Relaxed structures: amorphous SiO2/HfO2 with an oxide layer of 50% Li and 50% Y

Each slab has the added oxide between SiO2 below and HfO2 above. Learned potentials melted, quenched and relaxed it. DFT then relaxed only its middle, for up to 12 steps.

A slab (Hf24Li4O104Si24Y4), relaxed in r2SCAN:
160
Lattice="10.5 0 0 0 10.5 0 0 0 28" pbc="T T F"
O 0.076 7.246 5.13
O 2.615 6.814 5.305
O 3.907 4.44 5.71
O 7.717 6.801 5.659
O 5.443 2.107 5.796
O 6.523 4.466 5.847
O 1.752 9.341 5.771
O 5.176 6.732 5.948
Si 1.427 7.761 5.881
O 3.986 0.092 5.956
Si 3.738 6.014 6.138
Si 9.23 7.217 6.059
O 6.92 10.473 6.142
O 9.103 8.836 6.244
Si 5.208 3.607 6.273
Si 6.545 5.991 6.415
Si 5.449 0.635 6.476
Si 2.524 10.424 6.703
O 1.488 1.186 6.929
Si 8.323 10.082 6.912
O 9.348 0.839 7.114
O 10.342 3.313 7.143
O 9.539 5.99 7.103
O 1.266 7.563 7.498
Si 0.108 1.765 7.623
O 3.376 6.123 7.723
O 5.057 3.62 7.889
Si 10.142 4.735 7.923
O 5.37 0.556 8.095
O 6.45 5.825 8.065
O 2.964 9.984 8.222
O 7.96 9.428 8.339
O 1.083 5.178 8.534
Si 2.001 6.512 8.494
Si 5.653 4.68 8.953
Si 4.172 0.146 9.101
O 9.2 4.099 9.138
O 0.2 1.903 9.233
Li 3.231 3.059 9.156
O 8.217 1.397 9.544
O 4.413 5.354 9.767
Si 8.365 10.235 9.758
O 3.576 1.378 9.95
Si 9.283 2.611 9.909
O 2.022 7.167 9.951
O 6.594 4.055 10.141
O 4.577 9.476 10.127
O 9.782 9.841 10.393
Li 0.698 0.598 10.636
O 7.163 9.68 10.689
O 3.477 3.427 10.992
Si 4.003 4.908 11.285
O 9.445 2.763 11.457
Si 2.11 7.157 11.583
Li 9.886 8.351 11.622
Si 3.276 1.891 11.704
Si 4.275 9.423 11.712
Si 6.716 4.309 11.784
O 1.694 1.705 11.897
O 2.858 5.774 11.976
O 3.076 8.384 11.984
O 3.94 0.406 12.245
O 5.331 5.116 12.154
O 7.981 5.199 12.237
Si 7.171 9.178 12.21
O 0.751 7.157 12.422
O 8.108 7.835 12.37
O 5.575 8.783 12.491
O 6.494 2.93 12.607
O 7.734 10.358 13.089
O 3.895 2.587 13.226
Y 0.014 2.411 13.281
Si 7.959 6.46 13.325
Si 5.435 2.739 13.856
O 6.578 6.444 14.057
O 0.515 4.287 14.245
O 0.884 0.539 14.277
O 9.185 6.441 14.387
O 5.63 1.275 14.535
Hf 0.792 6.263 14.455
Y 4.841 7.522 14.49
O 3.441 9.272 14.609
O 8.743 2.252 14.709
Y 3.288 0.863 14.791
Hf 7.599 0.615 14.914
O 5.582 3.814 15.023
O 2.627 6.768 14.968
O 0.671 8.39 15.182
Si 0.221 9.982 15.313
O 6.401 8.937 15.355
O 9.143 9.912 15.413
Li 8.625 8.072 15.79
Y 9.196 4.041 16.101
Hf 2.489 8.589 16.259
O 3.136 2.307 16.472
O 0.554 5.505 16.594
O 7.357 5.488 16.707
O 4.328 7.679 16.746
O 1.023 10.306 16.715
O 7.073 0.353 16.86
O 3.861 10.297 16.887
Hf 5.847 4.121 17.014
O 3.869 4.922 17.021
O 0.243 2.754 17.082
Hf 5.68 9.335 17.157
O 7.678 3.031 17.309
Hf 2.032 3.829 17.257
O 9.215 7.614 17.72
O 2.071 7.646 18.029
O 5.392 2.575 18.241
Hf 0.56 1.153 18.349
Hf 3.766 1.299 18.342
Hf 3.862 6.426 18.333
Hf 0.31 6.579 18.338
Hf 7.259 1.474 18.448
Hf 7.602 6.541 18.38
O 6.218 7.949 18.425
O 9.17 0.593 18.794
O 2.164 2.586 18.787
O 2.116 5.264 18.844
O 5.695 5.358 18.8
O 5.6 0.135 18.895
O 9.259 5.289 18.895
O 2.178 0.059 18.951
O 0.426 1.27 20.526
O 3.917 1.27 20.526
O 7.423 1.266 20.523
O 0.43 6.518 20.507
O 3.913 6.518 20.508
O 7.423 6.512 20.505
O 0.425 3.988 20.719
O 3.925 3.989 20.719
O 7.424 3.983 20.709
O 0.428 9.242 20.709
O 3.923 9.243 20.709
O 7.425 9.238 20.702
Hf 2.174 5.106 20.997
Hf 5.675 5.1 20.993
Hf 9.175 5.099 20.992
Hf 2.175 10.361 21.006
Hf 5.675 10.356 21.001
Hf 9.176 10.355 21.002
Hf 0.425 2.519 22.113
Hf 3.924 2.519 22.112
Hf 7.425 2.517 22.109
Hf 0.427 7.766 22.093
Hf 3.923 7.767 22.094
Hf 7.425 7.764 22.088
O 2.174 1.223 22.488
O 5.675 1.22 22.479
O 9.175 1.218 22.481
O 2.175 3.668 22.532
O 5.678 3.665 22.531
O 9.171 3.664 22.53
O 2.173 6.473 22.472
O 5.673 6.471 22.459
O 9.176 6.468 22.46
O 2.175 8.916 22.525
O 5.677 8.911 22.52
O 9.174 8.909 22.518

A slab (Hf24Li4O104Si24Y4), relaxed in r2SCAN:
160
Lattice="10.5 0 0 0 10.5 0 0 0 28" pbc="T T F"
O 3.533 9.895 5.01
O 1.272 0.677 5.099
O 3.287 2.171 5.066
O 3.229 7.18 5.359
O 9.991 2.781 5.453
Si 2.821 0.724 5.613
O 2.45 4.68 5.577
O 9.232 0.253 5.802
O 5.011 3.895 5.754
Si 0.002 1.269 5.86
O 7.404 2.807 5.909
Si 3.462 3.5 5.973
Si 3.416 8.642 6.04
Si 2.376 6.126 6.271
Si 8.826 3.444 6.381
O 0.836 6.633 6.433
O 8.62 5.064 6.48
Si 6.089 3.212 6.757
O 1.993 8.897 6.836
O 7.237 9.408 6.928
O 4.726 8.61 6.974
Si 8.752 9.887 7.102
O 3.221 0.674 7.219
O 6.768 6.92 7.173
O 9.786 8.64 7.274
O 0.48 1.343 7.419
Si 0.744 7.982 7.363
O 5.498 1.942 7.579
O 3.233 3.182 7.572
Si 7.53 5.58 7.595
Si 6.188 8.374 7.591
O 6.457 4.384 7.808
O 3.021 6.167 7.786
O 9.069 2.975 7.923
Si 3.953 1.817 8.121
O 8.807 0.345 8.421
Si 9.789 1.639 8.48
O 8.49 5.92 8.896
O 1.154 7.69 8.929
Si 1.97 6.234 9.168
O 6.07 8.449 9.172
O 0.634 5.224 9.286
O 3.814 1.539 9.652
O 10.449 1.716 9.922
Si 9.621 5.434 9.975
O 2.806 6.24 10.524
Si 5.633 9.081 10.554
O 4.02 9.525 10.626
O 8.971 4.117 10.68
Li 1.094 9.022 10.713
O 6.508 10.424 10.765
Si 3.522 0.594 10.913
O 1.933 0.372 11.12
O 9.845 6.555 11.149
Si 0.817 1.672 11.304
O 6.983 2.412 11.394
O 1.676 2.929 11.63
Li 2.331 4.577 11.691
O 5.765 8.038 11.748
Si 7.901 3.715 11.849
Si 6.218 1.089 11.867
O 4.561 1.212 12.002
O 6.823 4.908 12.071
Y 3.522 7.49 12.298
O 1.28 7.979 12.277
O 10.292 1.086 12.425
Si 0.085 6.926 12.573
O 4.432 5.775 13.006
O 8.695 3.345 13.187
O 0.861 5.563 13.161
O 6.653 0.524 13.314
Si 5.906 5.253 13.394
O 9.433 7.422 13.626
Y 6.846 8.734 13.609
Hf 9.853 1.953 14.125
O 4.722 8.957 14.053
O 6.776 6.441 14.167
O 5.809 3.939 14.323
O 0.925 3.235 14.669
Si 0.776 4.871 14.662
Y 5.941 2.005 14.958
O 3.904 0.852 15.103
O 0.508 0.749 15.229
O 8.175 1.445 15.239
O 9.797 5.139 15.24
Si 3.964 9.731 15.236
Hf 8.484 6.596 15.321
O 7.802 8.584 15.549
O 2.557 8.951 15.477
O 2.001 5.434 15.55
Li 0.495 9.491 15.763
Y 2.087 1.793 16.1
O 4.645 9.542 16.773
O 9.76 7.262 16.922
O 3.661 3.291 17.031
O 4.312 6.573 17.122
Hf 8.209 1.384 17.198
O 6.308 2.222 17.164
O 7.343 6.494 17.182
O 9.48 10.145 17.188
O 9.075 3.174 17.258
Hf 2.849 5.124 17.333
Hf 3.008 8.264 17.39
Hf 8.092 8.526 17.581
Li 7.999 4.684 17.789
O 1.722 9.64 17.896
O 7.087 10.346 17.917
O 1.073 1.675 18.116
O 1.07 4.598 18.11
O 1.884 6.867 18.199
Hf 5.063 3.106 18.547
Hf 5.709 6.378 18.597
Hf 10.492 6.517 18.632
Hf 10.357 3.176 18.728
O 6.448 4.545 18.709
Hf 5.343 9.969 18.732
Hf 0.17 10.375 18.738
O 6.562 8.205 18.93
O 4.378 1.255 19.139
O 3.972 4.869 19.145
O 9.215 1.385 19.215
O 9.297 4.976 19.225
O 9.528 8.379 19.193
O 4.011 8.46 19.157
O 0.024 3.104 20.84
O 5.272 3.109 20.823
O 0.024 6.606 20.84
O 5.273 6.611 20.82
O 0.022 10.102 20.837
O 5.271 10.112 20.823
O 2.746 3.109 21.021
O 7.998 3.112 21.028
O 2.744 6.609 21.017
O 8 6.614 21.029
O 2.744 10.106 21.018
O 7.996 10.115 21.03
Hf 3.863 1.358 21.304
Hf 9.114 1.362 21.324
Hf 3.862 4.861 21.304
Hf 9.115 4.862 21.324
Hf 3.862 8.359 21.302
Hf 9.114 8.364 21.322
Hf 1.284 3.105 22.419
Hf 6.524 3.113 22.411
Hf 1.282 6.606 22.419
Hf 6.524 6.613 22.408
Hf 1.282 10.104 22.417
Hf 6.523 10.114 22.412
O 2.434 1.355 22.836
O 5.233 1.365 22.78
O 7.674 1.365 22.846
O 10.492 1.355 22.793
O 2.43 4.86 22.836
O 5.231 4.866 22.778
O 7.672 4.863 22.841
O 10.487 4.854 22.797
O 2.431 8.353 22.836
O 5.232 8.363 22.776
O 7.672 8.365 22.842
O 10.487 8.362 22.796

A slab (Hf24Li4O104Si24Y4), relaxed in r2SCAN:
160
Lattice="10.5 0 0 0 10.5 0 0 0 28" pbc="T T F"
O 6.418 1.572 5.275
O 6.151 4.342 5.301
O 4.098 6.416 5.276
O 1.29 6.825 5.32
O 8.534 3.008 5.448
O 9.166 7.465 5.42
O 7.341 9.453 5.581
O 0.769 2.7 5.847
Si 6.956 3.012 5.844
O 4.811 10.078 5.84
O 10.021 4.987 5.909
Si 5.498 5.743 5.908
O 6.619 6.899 5.852
Si 6.309 0.128 6.034
Si 10.364 6.546 6.05
Si 2.75 7.057 6.015
Si 7.791 7.989 6.135
O 2.774 8.665 6.246
O 2.642 0.963 6.305
Si 9.867 3.431 6.255
Si 3.431 10.082 6.668
Si 2.055 2.389 6.803
O 3.116 3.634 6.823
O 5.06 5.32 7.414
O 2.64 6.227 7.409
O 6.863 2.955 7.477
O 6.517 0.387 7.619
O 10.346 6.828 7.661
O 8.091 8.083 7.742
O 9.66 3.035 7.83
Si 3.524 4.917 7.768
O 3.594 10.123 8.275
O 1.585 2.335 8.361
Si 6.589 1.735 8.504
Si 9.029 7.041 8.581
O 8.13 5.674 8.755
Si 0.097 2.659 9.085
O 5.244 2.324 9.272
O 3.253 4.596 9.293
O 7.537 1.382 9.73
Si 4.1 9.748 9.779
O 10.317 1.351 9.974
O 9.436 7.657 9.966
O 4.003 8.131 10.031
O 9.864 3.859 10.08
Si 8.446 4.757 10.117
O 5.653 10.136 10.175
O 7.046 3.992 10.386
Li 7.927 8.488 10.468
Si 5.729 3.07 10.633
O 3.037 10.481 10.78
Si 3.121 4.474 10.892
Si 6.838 0.434 11.026
Li 0.227 8.101 11.135
O 8.405 10.197 11.059
Si 9.721 0.644 11.312
O 1.822 3.729 11.38
O 4.529 3.802 11.375
O 3.195 5.969 11.526
Si 3.533 7.538 11.491
O 8.784 5.486 11.582
O 6.2 1.88 11.683
O 2.06 8.27 11.734
O 0.468 10.189 11.771
Si 2.082 9.918 11.992
O 7.683 7.847 12.209
O 9.256 1.707 12.453
Y 0.06 3.66 12.646
O 4.566 7.87 12.648
O 6.568 10.207 12.606
Si 7.907 6.298 12.759
O 6.571 5.521 13.027
Si 7.483 9.059 13.308
O 2.672 10.274 13.402
Y 7.134 2.513 13.643
O 8.93 9.601 13.897
O 0.833 2.21 14.08
O 8.716 3.831 14.143
O 8.824 6.621 14.089
Y 4.487 9.474 14.239
Y 4.82 5.868 14.335
O 5.332 3.575 14.366
O 0.605 4.775 14.432
O 6.694 8.46 14.602
O 5.53 1.016 14.778
Hf 10.004 1.142 14.979
O 3.61 7.682 15.098
O 3.141 2.213 15.181
Si 4.704 2.367 15.213
O 8.041 1.379 15.286
O 0.556 7.698 15.269
Hf 9.4 5.162 15.422
O 3 5.138 15.546
Hf 9.316 8.486 15.557
Hf 1.748 3.515 15.748
Hf 2.127 6.904 16.11
O 5.856 6.157 16.201
O 0.032 10.08 16.242
O 10.447 2.464 16.444
O 5.208 9.517 16.594
O 5.31 2.454 16.74
Hf 6.724 0.683 16.753
O 0.551 5.567 16.835
O 8.562 6.97 16.756
Hf 6.497 7.835 16.846
O 7.869 9.493 16.821
O 8.605 4.443 17.27
Li 6.693 3.828 17.529
O 2.476 3.291 17.616
O 2.538 8.225 17.649
O 7.705 1.887 17.945
Hf 0.909 9.685 18.077
O 2.603 0.274 18.156
Hf 9.509 2.56 18.279
Hf 9.734 5.961 18.302
Hf 4.103 9.464 18.316
Hf 4.056 2.54 18.386
Li 4.689 5.897 18.586
O 5.468 7.793 18.63
O 5.253 0.682 18.693
O 0.079 7.827 18.698
O 0 0.808 18.793
O 5.221 4.11 18.804
O 0.003 4.209 18.927
O 4.056 2.485 20.443
O 9.306 2.485 20.446
O 4.056 5.987 20.443
O 9.306 5.986 20.445
O 4.057 9.485 20.443
O 9.307 9.483 20.445
O 1.334 2.482 20.645
O 6.585 2.484 20.641
O 1.334 5.981 20.644
O 6.585 5.983 20.64
O 1.335 9.482 20.642
O 6.585 9.484 20.64
Hf 0.224 0.73 20.93
Hf 5.474 0.735 20.927
Hf 0.222 4.231 20.931
Hf 5.473 4.235 20.926
Hf 0.222 7.731 20.931
Hf 5.472 7.734 20.925
Hf 2.81 2.481 22.03
Hf 8.059 2.483 22.031
Hf 2.81 5.981 22.03
Hf 8.059 5.983 22.031
Hf 2.811 9.48 22.029
Hf 8.058 9.483 22.03
O 4.107 0.733 22.4
O 9.356 0.732 22.403
O 4.105 4.233 22.398
O 9.355 4.235 22.404
O 4.106 7.734 22.401
O 9.355 7.734 22.405
O 1.665 0.73 22.456
O 6.914 0.734 22.452
O 1.664 4.232 22.458
O 6.914 4.235 22.454
O 1.666 7.731 22.455
O 6.914 7.734 22.452

A slab (Hf24Li4O104Si24Y4), relaxed in r2SCAN:
160
Lattice="10.5 0 0 0 10.5 0 0 0 28" pbc="T T F"
O 2.559 4.74 5.081
O 4.433 6.752 5.094
O 5.259 4.156 5.15
O 10.474 4.151 5.417
Si 4.066 5.213 5.528
O 2.59 8.597 5.527
O 5.955 1.586 5.635
O 5.133 9.379 5.59
O 7.864 3.404 5.828
O 10.284 9.016 5.805
Si 4.122 8.143 5.933
Si 6.244 3.152 6.015
Si 1.242 4.993 6.032
O 0.971 6.608 6.064
O 7.634 10.082 6.091
Si 6.064 0.06 6.249
Si 1.165 8.214 6.235
Si 9.262 3.897 6.492
Si 8.955 9.348 6.731
O 3.843 5.244 7.127
O 9.126 5.378 7.134
O 8.441 7.936 7.305
O 4.256 7.725 7.532
O 5.896 3.523 7.561
O 1.379 4.453 7.584
O 5.434 0.229 7.748
O 9.848 2.943 7.707
O 1.408 8.662 7.768
O 6.817 6.023 7.908
O 9.446 10.3 7.945
Si 8.358 6.497 7.984
Si 3.867 6.323 8.321
Si 6.134 4.733 8.622
Si 0.545 3.571 8.681
O 2.529 6.672 9.149
Si 5.952 0.01 9.245
Si 8.83 0.645 9.203
O 7.231 1.006 9.191
Si 1.747 8.13 9.281
O 4.859 5.471 9.37
O 1.503 2.534 9.473
O 8.832 6.622 9.512
O 7.31 4.079 9.578
O 6.639 9.098 9.747
O 9.32 2.022 9.835
O 10.112 4.334 9.809
O 2.79 9.114 10.031
Si 8.703 3.495 10.245
O 0.423 7.958 10.155
O 4.771 0.329 10.284
O 9.095 10.057 10.343
Si 9.662 7.149 10.83
Si 7.755 9.379 10.924
Si 2.148 2.378 10.97
O 3.441 3.359 10.981
Si 3.526 10.116 11.062
O 2.515 0.845 11.372
O 8.459 8.067 11.58
O 8.53 3.457 11.805
Li 10.237 4.52 11.938
O 10.112 6.253 12.016
O 1.11 2.874 12.145
O 7.215 10.3 12.112
Hf 3.942 4.785 12.239
O 4.025 6.731 12.431
O 4.003 9.365 12.435
Li 7.672 1.662 12.454
O 5.538 4.176 13.222
Si 4.586 8.038 13.23
O 6.199 7.847 13.261
Li 8.614 3.612 13.553
O 2.667 4.365 13.584
Si 1.303 3.476 13.691
Y 8.062 9.063 13.724
O 0.03 4.429 13.857
O 9.699 0.05 14.077
O 7.182 2.29 14.189
Si 5.728 2.96 14.386
Y 6.474 5.947 14.607
O 4.459 2.037 14.658
O 4.29 7.92 14.849
Li 2.789 1.208 14.882
O 1.322 2.427 14.894
O 8.151 4.747 14.89
Hf 9.88 5.901 15.138
O 8.255 7.287 15.053
O 0.816 7.236 15.309
Si 9.566 0.027 15.651
O 5.827 3.937 15.747
O 8.105 9.769 15.894
Y 7.976 3.028 16.368
O 9.654 1.417 16.587
O 10.119 4.319 16.58
O 0.059 9.653 16.606
O 6.221 6.565 16.748
O 2.569 1.283 16.851
O 2.676 3.917 16.88
Hf 4.413 7.787 16.875
O 6.429 1.569 16.999
Y 4.443 2.545 16.974
Hf 1.079 2.802 17.012
O 2.796 6.564 16.976
Hf 7.812 8.001 17.116
O 9.64 6.871 17.158
Hf 1.15 7.901 17.166
O 2.968 9.098 17.267
O 5.922 9.057 17.459
O 7.917 4.323 18.174
Hf 6.516 0.273 18.436
Hf 2.576 0.135 18.485
Hf 9.842 0.138 18.512
O 4.645 4.185 18.534
Hf 2.765 5.219 18.451
Hf 9.771 5.312 18.466
Hf 6.23 5.418 18.527
O 8.253 9.421 18.488
O 0.947 4.128 18.7
O 4.508 1.033 18.834
O 0.968 1.515 18.818
O 1.041 6.651 18.873
O 4.564 6.791 18.872
O 7.853 6.79 18.929
O 0.952 9.398 18.855
O 8.17 1.421 18.99
O 2.779 0.304 20.58
O 6.277 0.305 20.58
O 9.78 0.304 20.581
O 2.777 5.555 20.579
O 6.278 5.555 20.579
O 9.78 5.555 20.578
O 2.779 2.83 20.772
O 6.278 2.83 20.774
O 9.776 2.83 20.772
O 2.777 8.082 20.77
O 6.278 8.081 20.774
O 9.778 8.081 20.772
Hf 1.026 1.715 21.062
Hf 4.528 1.715 21.063
Hf 8.027 1.716 21.063
Hf 1.027 6.965 21.061
Hf 4.527 6.966 21.061
Hf 8.027 6.966 21.061
Hf 2.779 4.301 22.161
Hf 6.278 4.302 22.162
Hf 9.778 4.302 22.162
Hf 2.778 9.551 22.163
Hf 6.279 9.552 22.164
Hf 9.779 9.551 22.164
O 1.029 0.346 22.537
O 4.528 0.345 22.538
O 8.028 0.344 22.537
O 1.027 5.596 22.535
O 4.527 5.595 22.535
O 8.03 5.595 22.535
O 1.027 3.154 22.585
O 4.528 3.154 22.588
O 8.027 3.153 22.59
O 1.028 8.403 22.587
O 4.527 8.403 22.587
O 8.028 8.403 22.589

A slab (Hf24Li4O104Si24Y4), relaxed in r2SCAN:
160
Lattice="10.5 0 0 0 10.5 0 0 0 28" pbc="T T F"
O 8.712 0.802 5.157
O 3.571 0.845 5.324
O 0.924 1.578 5.272
O 3.072 6.178 5.313
O 9.361 3.34 5.399
O 2.744 3.464 5.413
O 8.337 8.736 5.598
O 6.132 10.405 5.555
Si 9.87 1.815 5.737
O 0.664 5.128 5.72
Si 2.43 1.911 5.841
O 8.807 6.131 5.808
O 4.128 8.732 5.783
Si 7.721 10.218 5.9
Si 2.249 4.91 5.961
Si 9.651 4.77 6.143
Si 4.583 10.281 6.082
Si 3.612 7.319 6.369
Si 8.448 7.494 6.639
O 4.711 6.505 7.247
O 9.931 1.533 7.34
O 7.008 7.413 7.333
O 2.352 7.602 7.379
O 2.51 1.845 7.468
O 7.852 10.403 7.513
O 2.392 4.998 7.586
O 4.439 0.126 7.685
O 9.295 4.494 7.715
O 9.434 7.773 7.917
O 7.606 2.42 8.009
O 6.715 4.896 8.097
Si 6.062 6.389 8.107
Si 8.604 1.15 8.194
Si 2.115 6.365 8.417
Si 3.667 1.329 8.486
Si 7.96 3.932 8.468
Li 7.309 8.982 8.831
O 4.771 2.489 8.863
O 0.623 6.072 8.92
Si 10.028 7.189 9.325
O 9.15 0.813 9.633
O 5.741 6.956 9.6
O 3.048 6.649 9.68
O 2.877 0.764 9.788
O 0.493 8.366 9.906
O 8.497 3.78 10.009
Li 0.532 1.095 10.307
O 8.892 6.595 10.262
Si 4.862 3.255 10.37
Si 4.411 6.492 10.494
O 7.792 9.368 10.476
O 4.621 4.866 10.574
O 6.313 2.866 10.814
Si 8.657 0.053 11.227
Si 3.162 1.069 11.404
O 3.862 2.518 11.383
Si 7.799 3.079 11.368
Li 9.725 4.736 11.386
O 10.328 10.234 11.439
Si 0.6 8.809 11.468
O 4.34 7.531 11.734
O 8.284 1.588 11.751
O 1.695 1.316 12.017
Y 7.969 7.694 11.984
O 4.079 10.361 11.967
O 2.086 8.887 12.058
O 10.304 7.7 12.328
O 10.466 3.371 12.494
O 7.915 4.204 12.49
Si 3.648 8.866 12.569
O 8.347 9.813 12.758
Si 0.971 2.33 13.16
O 6.413 7.281 13.533
O 2.11 6.42 13.598
O 2.279 3.063 13.785
Li 4.562 6.798 13.899
O 4.048 8.722 14.092
O 8.761 6.87 14.152
O 0.2 1.473 14.342
Hf 0.368 7.168 14.258
Hf 8.933 0.064 14.536
Y 8.627 3.775 14.541
Hf 2.419 4.779 14.669
O 8.051 1.747 14.783
Si 7.416 7.526 14.774
O 10.495 9.023 14.918
O 4.323 5.174 14.998
O 0.207 5.258 14.962
O 7.452 9.131 15.157
O 7.121 4.193 16.226
O 6.792 6.936 16.17
Y 5.283 8.98 16.238
O 1.807 3.961 16.49
O 1.44 7.164 16.458
O 9.375 0.1 16.659
O 4.532 0.548 16.709
Y 0.384 1.876 16.711
O 9.6 3.721 16.706
Hf 5.429 5.33 16.728
O 4.281 7.15 16.743
O 1.581 10.49 16.66
O 4.608 3.327 16.931
O 9.448 7.171 16.851
Hf 0.254 8.926 17
Hf 0.219 5.474 17.078
Si 5.164 1.871 17.413
O 6.746 1.805 17.79
O 6.906 9.051 17.912
Hf 8.069 3.776 18.042
Hf 2.831 0.091 18.215
Hf 8.12 0.17 18.247
Hf 2.864 3.721 18.228
Hf 2.873 7.197 18.168
Hf 7.925 7.241 18.162
O 1.803 1.978 18.335
O 6.848 5.517 18.362
O 1.659 5.457 18.501
O 1.631 8.83 18.506
O 9.249 1.936 18.63
O 4.185 5.363 18.557
O 4.126 8.987 18.586
O 9.361 5.371 18.654
O 9.383 9.003 18.682
O 4.247 1.834 18.77
O 2.969 0.184 20.323
O 8.222 0.178 20.321
O 2.97 3.672 20.314
O 8.225 3.69 20.313
O 2.976 7.161 20.32
O 8.228 7.189 20.312
O 0.248 0.18 20.528
O 5.494 0.182 20.517
O 0.247 3.683 20.515
O 5.499 3.681 20.501
O 0.255 7.184 20.512
O 5.501 7.177 20.503
Hf 4.378 1.932 20.804
Hf 9.636 1.933 20.806
Hf 4.379 5.427 20.798
Hf 9.635 5.435 20.799
Hf 4.386 8.927 20.801
Hf 9.635 8.93 20.811
Hf 1.72 0.179 21.911
Hf 6.966 0.182 21.902
Hf 1.719 3.679 21.902
Hf 6.963 3.685 21.894
Hf 1.718 7.175 21.905
Hf 6.969 7.18 21.894
O 0.568 1.933 22.336
O 3.009 1.932 22.28
O 5.816 1.938 22.327
O 8.255 1.939 22.268
O 0.566 5.433 22.332
O 3.008 5.418 22.274
O 5.814 5.432 22.323
O 8.255 5.439 22.265
O 0.57 8.925 22.341
O 3.01 8.922 22.268
O 5.819 8.928 22.325
O 8.258 8.931 22.277

A slab (Hf24Li4O104Si24Y4), relaxed in r2SCAN:
160
Lattice="10.5 0 0 0 10.5 0 0 0 29" pbc="T T F"
O 4.519 5.859 5.484
O 6.736 7.377 5.623
O 4.384 8.617 5.586
O 4.951 3.143 5.819
O 5.227 0.574 6.021
O 8.844 5.83 5.961
Si 5.155 7.275 6.007
O 8.979 3.137 6.16
O 2.621 10.382 6.273
O 0.638 4.596 6.418
Si 4.517 4.554 6.475
Si 4.161 9.939 6.492
Si 8.043 7.101 6.558
O 9.036 8.365 6.62
O 8.569 0.456 6.667
O 1.422 2.11 6.728
Si 9.541 4.578 6.677
Si 5.426 1.963 6.836
Si 8.461 1.982 7.182
O 3.075 4.313 7.168
Si 1.598 0.597 7.309
Si 1.624 3.633 7.282
O 6.899 2.22 7.401
Si 9.264 9.726 7.456
O 0.322 10.137 7.501
O 5.689 4.797 7.582
O 5.017 7.252 7.633
O 7.51 6.721 8.055
O 4.37 9.854 8.132
O 4.508 1.939 8.19
O 9.303 4.631 8.31
Si 6.006 6.187 8.354
O 9.339 2.092 8.563
O 2.257 0.732 8.787
O 1.1 3.578 8.835
O 8.564 9.489 8.924
Si 3.866 0.668 8.973
Si 10.008 3.449 9.195
O 5.944 6.036 9.918
O 10.128 7.907 10.435
Si 9.051 9.189 10.458
O 4.227 0.77 10.558
O 9.805 3.493 10.743
Li 1.282 3.621 10.827
O 3.53 5.947 10.9
O 9.9 10.472 11.03
O 0.97 5.521 11.164
Si 5.118 5.973 11.295
O 7.863 8.862 11.455
O 1.974 0.148 11.593
Si 0.207 6.944 11.568
Li 7.346 3.978 11.807
Si 3.348 0.938 11.934
O 5.614 4.612 12.007
Si 2.364 5.979 12.001
Si 0.484 0.261 12.201
Li 9.323 2.529 12.174
O 5.367 7.265 12.183
O 1.62 7.431 12.32
O 3.148 2.451 12.485
O 9.502 6.662 12.661
O 0.332 1.742 12.786
Y 7.054 7.914 13.133
O 3.979 0.079 13.201
O 2.718 5.004 13.22
O 8.02 3.151 13.343
O 0.286 9.578 13.34
Y 4.728 3.929 13.866
Y 1.472 3.204 14.046
Si 9.827 6.161 14.22
O 5.897 1.917 14.345
O 10.412 4.717 14.356
O 6.501 9.487 14.536
Si 0.873 8.778 14.63
Si 3.249 10.401 14.639
O 5.799 5.789 14.696
O 0.363 7.265 14.791
O 2.509 8.952 14.807
O 2.091 1.01 14.935
O 8.312 6.437 14.862
Si 5.961 0.45 15.036
Hf 8.007 2.546 15.113
O 9.983 2.242 15.335
O 3.279 3.576 15.595
O 4.473 0.056 15.733
Si 7.012 5.794 15.715
O 0.219 9.507 15.92
O 7.183 0.776 16.091
O 7.303 4.2 16.116
Hf 0.579 1.009 16.334
O 6.951 6.607 17.116
Y 7.181 9.172 17.175
O 9.507 0.347 17.536
O 1.585 2.344 17.572
Hf 3.48 3.497 17.553
O 5.138 8.276 17.639
O 5.268 2.329 17.742
O 8.939 8.076 17.747
O 1.657 7.731 17.825
O 1.821 10.325 17.755
O 8.609 2.822 17.909
O 5.007 4.889 18.026
Hf 3.339 8.875 18.097
Hf 6.81 3.714 18.18
Hf 0.083 9.11 18.153
Li 10.428 3.654 18.26
O 2.407 4.872 18.431
O 10.232 5.422 18.807
O 7 0.091 18.872
Hf 5.507 6.639 18.967
Hf 8.832 1.294 19.219
Hf 8.705 6.641 19.212
Hf 5.322 1.107 19.347
Hf 1.721 1.227 19.339
Hf 1.494 6.306 19.254
O 7.186 5.261 19.37
O 3.745 10.335 19.358
O 3.565 7.478 19.592
O 3.459 2.427 19.659
O 7 7.819 19.695
O 0.068 10.432 19.698
O 0.059 2.466 19.771
O 6.929 2.474 19.815
O 10.452 7.771 19.789
O 1.768 1.32 21.398
O 5.26 1.318 21.4
O 8.755 1.317 21.4
O 1.764 6.576 21.374
O 5.257 6.571 21.378
O 8.756 6.573 21.375
O 1.764 3.846 21.584
O 5.26 3.844 21.594
O 8.76 3.843 21.589
O 1.766 9.103 21.572
O 5.269 9.101 21.575
O 8.764 9.101 21.573
Hf 0.013 2.732 21.881
Hf 3.511 2.728 21.886
Hf 7.009 2.73 21.887
Hf 0.015 7.986 21.852
Hf 3.516 7.984 21.854
Hf 7.014 7.983 21.856
Hf 1.767 0.062 22.976
Hf 5.267 0.062 22.979
Hf 8.765 0.062 22.978
Hf 1.763 5.324 22.962
Hf 5.26 5.324 22.97
Hf 8.761 5.324 22.965
O 0.011 6.616 23.324
O 3.509 6.616 23.331
O 7.009 6.616 23.332
O 0.014 1.357 23.351
O 3.513 1.356 23.36
O 7.009 1.358 23.361
O 0.014 4.176 23.399
O 3.508 4.174 23.406
O 7.012 4.177 23.404
O 0.016 9.414 23.39
O 3.518 9.412 23.39
O 7.018 9.413 23.395
